Relaxed point defects in Cu2ZnGeTe4 (I-4)

Each is one defect in a periodic cell, named by the atoms that it adds and removes. Nearby atoms may have rearranged, and its site needn't be the most stable one. Unless it was free, the lattice is the bulk crystal's, which may come from another functional.

One interstitial Cu atom (Cu13Ge6Te24Zn6, charge -1, atomic moments summing to 1.4 μB), relaxed in r2SCAN:
49
Lattice="3.011 -9.0331 -5.9976 3.011 9.0331 -5.9976 9.0331 -3.011 5.9976" pbc="T T T"
Cu 5.862 -3.002 -8.963
Ge 9.038 -0.01 -8.972
Te 7.452 -1.559 -7.509
Te 4.595 1.667 -7.453
Te 4.568 -4.541 -7.378
Cu 3.039 -3.008 -6.033
Cu 8.975 -2.973 -6.035
Zn 6.031 0.047 -5.986
Zn 11.998 0.004 -5.994
Cu 3.037 3.052 -5.999
Zn 6.005 6.004 -5.981
Zn 6.141 -6.096 -5.884
Te 13.591 -4.514 -4.564
Te 10.339 -1.403 -4.556
Te 4.459 -7.543 -4.491
Te 7.667 -4.518 -4.473
Te 4.492 -1.529 -4.52
Te 7.608 1.534 -4.504
Te 4.379 4.583 -4.48
Cu 12.061 -6.083 -3.011
Cu 3.037 -5.979 -3.021
Cu 9.197 -6.023 -3.004
Ge 6.055 -3.023 -2.997
Ge 12.028 -2.864 -3.027
Cu 3.052 -0.051 -3.014
Cu 8.988 0.049 -2.964
Ge 5.979 3.032 -3.044
Cu 9.011 5.993 -2.984
Te 7.569 -7.425 -1.529
Te 4.528 -4.573 -1.48
Te 1.542 -1.454 -1.502
Te 7.537 -1.434 -1.464
Te 4.507 1.431 -1.516
Te 10.549 1.438 -1.496
Te 7.456 4.598 -1.507
Te 10.457 -10.689 -1.397
Te 10.545 -4.52 -1.437
Zn 9.013 3.036 -0.097
Cu 6.049 -6.03 -0.032
Cu 0.083 0.009 -0.04
Cu 5.953 -0.046 -0.044
Zn 8.987 -2.975 0.083
Te 10.72 -1.587 1.424
Te 7.477 1.49 1.398
Te 10.609 -7.52 1.456
Te 7.443 -4.535 1.505
Te 4.576 -1.515 1.498
Ge 9.051 -6.032 2.992
Ge 9.057 -0.139 3.003

One interstitial Cu atom (Cu13Ge6Te24Zn6, charge -3), relaxed in r2SCAN:
49
Lattice="3.011 -9.0331 -5.9976 3.011 9.0331 -5.9976 9.0331 -3.011 5.9976" pbc="T T T"
Cu 6.1 -2.942 -9.003
Te 4.551 -4.457 -7.591
Te 4.592 1.656 -7.513
Te 7.531 -1.539 -7.426
Cu 3.126 -2.906 -6.154
Zn 6.044 -5.976 -6.04
Cu 8.973 3.084 -5.956
Cu 9.101 -2.957 -5.939
Zn 6.021 0.079 -5.943
Cu 3.099 2.88 -5.858
Te 4.462 -7.546 -4.587
Te 10.102 -7.345 -4.456
Te 7.676 -4.567 -4.522
Te 13.601 -4.452 -4.492
Te 4.374 -1.394 -4.527
Te 4.578 4.492 -4.477
Te 10.512 -1.39 -4.449
Te 7.648 1.532 -4.419
Cu 3.075 -6.021 -3.096
Ge 6.007 -2.999 -3.136
Ge 11.918 2.709 -3.134
Ge 6.022 -9.04 -3.026
Ge 12.042 -2.951 -2.955
Ge 6.06 2.981 -2.874
Cu 8.824 -5.982 -2.79
Cu 2.968 -0.189 -2.813
Cu 9.033 -0.004 -2.846
Te 10.556 -10.599 -1.611
Te 4.507 -4.583 -1.557
Te 10.518 -4.567 -1.524
Te 1.341 -1.62 -1.516
Te 7.469 -1.456 -1.475
Te 4.441 1.399 -1.492
Te 7.593 4.668 -1.473
Te 7.434 -7.508 -1.354
Te 10.384 1.384 -1.102
Zn 9.178 -9.057 -0.05
Zn 3.01 -3.005 -0.106
Zn 9.054 -2.984 -0.038
Cu 5.965 0.014 -0.008
Zn 8.83 3.054 0.21
Te 10.847 -7.555 1.269
Te 7.477 -4.457 1.425
Te 10.788 -1.801 1.501
Te 4.554 -1.54 1.459
Cu 10.842 1.548 1.508
Ge 9.049 0.048 2.638
Cu 6.041 -3.009 2.927
Cu 9 -2.999 5.91

One interstitial Cu atom (Cu13Ge6Te24Zn6, charge -2, atomic moments summing to 0.7 μB), relaxed in r2SCAN:
49
Lattice="3.011 -9.0331 -5.9976 3.011 9.0331 -5.9976 9.0331 -3.011 5.9976" pbc="T T T"
Cu 6.047 -3.017 -9.064
Cu 5.975 2.991 -9.061
Te 4.647 -4.441 -7.466
Te 7.497 -1.567 -7.527
Te 4.424 1.606 -7.541
Cu 8.986 -3.054 -6.053
Zn 5.953 0.029 -6.091
Zn 6.041 -6.075 -5.985
Cu 3.088 -3.035 -6.035
Te 13.607 -4.546 -4.561
Te 4.475 -1.508 -4.557
Te 10.446 -1.541 -4.601
Te 7.548 1.537 -4.622
Te 4.423 4.492 -4.586
Te 4.427 -7.556 -4.53
Te 7.561 -4.522 -4.515
Te 10.38 -7.314 -4.346
Cu 8.997 0.009 -3.223
Ge 12.019 -3.028 -3.06
Ge 6.042 -9.039 -3.027
Ge 6.06 -2.957 -2.952
Ge 5.993 2.996 -3.039
Ge 12.019 2.979 -3.01
Cu 8.857 -5.853 -2.812
Cu 3.243 -0.133 -2.828
Te 4.46 -4.604 -1.574
Te 7.502 4.612 -1.577
Te 10.477 -10.678 -1.476
Te 10.582 -4.583 -1.472
Te 1.53 -1.441 -1.495
Te 10.331 1.336 -1.472
Te 7.494 -7.458 -1.427
Te 7.749 -1.304 -1.421
Te 4.632 1.409 -1.404
Zn 3.018 -3.036 -0.062
Zn 9.054 -9.047 -0.03
Cu 5.988 -5.944 -0.041
Zn 9.145 -2.988 0.029
Cu 11.887 -0.041 0.036
Zn 8.928 3.043 -0.023
Cu 6.234 0.037 0.126
Cu 9.074 0.029 0.503
Te 10.632 -7.531 1.397
Te 7.48 -4.463 1.403
Te 4.605 -1.499 1.415
Te 10.771 -1.678 1.639
Cu 6.012 -3.016 2.922
Ge 9.059 -0.012 3.068
Cu 9.036 -3.036 5.973

One interstitial Cu atom (Cu13Ge6Te24Zn6, atomic moments summing to 0.7 μB), relaxed in r2SCAN:
49
Lattice="3.011 -9.0331 -5.9976 3.011 9.0331 -5.9976 9.0331 -3.011 5.9976" pbc="T T T"
Cu 6.052 -2.977 -9.017
Ge 8.992 0.051 -8.98
Te 7.525 -1.561 -7.486
Te 4.54 1.586 -7.517
Te 4.63 -4.336 -7.407
Zn 5.967 5.907 -6.12
Zn 6.062 -5.978 -5.982
Cu 3.048 -2.961 -5.982
Cu 9.042 -2.985 -6.004
Zn 6.017 0.013 -6.016
Zn 12.025 -0.006 -6.004
Cu 3.038 3.007 -6.03
Cu 3.074 8.96 -5.993
Te 4.442 -7.5 -4.554
Te 7.638 -4.492 -4.494
Te 13.613 -4.517 -4.523
Te 4.464 -1.465 -4.491
Te 10.465 -1.497 -4.504
Te 7.604 1.509 -4.531
Te 4.441 4.505 -4.52
Cu 3.001 -6.005 -3.049
Cu 9.046 -5.987 -2.972
Ge 6.04 -2.99 -3.027
Ge 12.055 -2.994 -3.014
Cu 3.043 0.024 -2.981
Cu 9.028 0.013 -2.997
Ge 6.037 3.012 -3.021
Te 10.535 -10.64 -1.452
Te 7.552 -7.445 -1.498
Te 4.551 -4.611 -1.54
Te 10.576 -4.566 -1.49
Te 1.518 -1.453 -1.53
Te 7.527 -1.429 -1.479
Te 10.561 1.439 -1.51
Te 4.523 1.473 -1.483
Te 7.515 4.621 -1.517
Zn 9.08 3.065 -0.113
Cu 6.038 -6.027 -0.016
Zn 9.063 -2.996 -0.023
Cu 6.022 0.037 -0.007
Te 10.611 -7.504 1.435
Te 4.437 -1.496 1.417
Te 10.671 -1.535 1.447
Te 7.469 -4.511 1.451
Te 7.494 1.608 1.477
Cu 6.892 -0.872 2.118
Cu 5.98 -3.012 2.941
Ge 9.039 -6.025 2.957
Ge 9.171 0.05 3.024
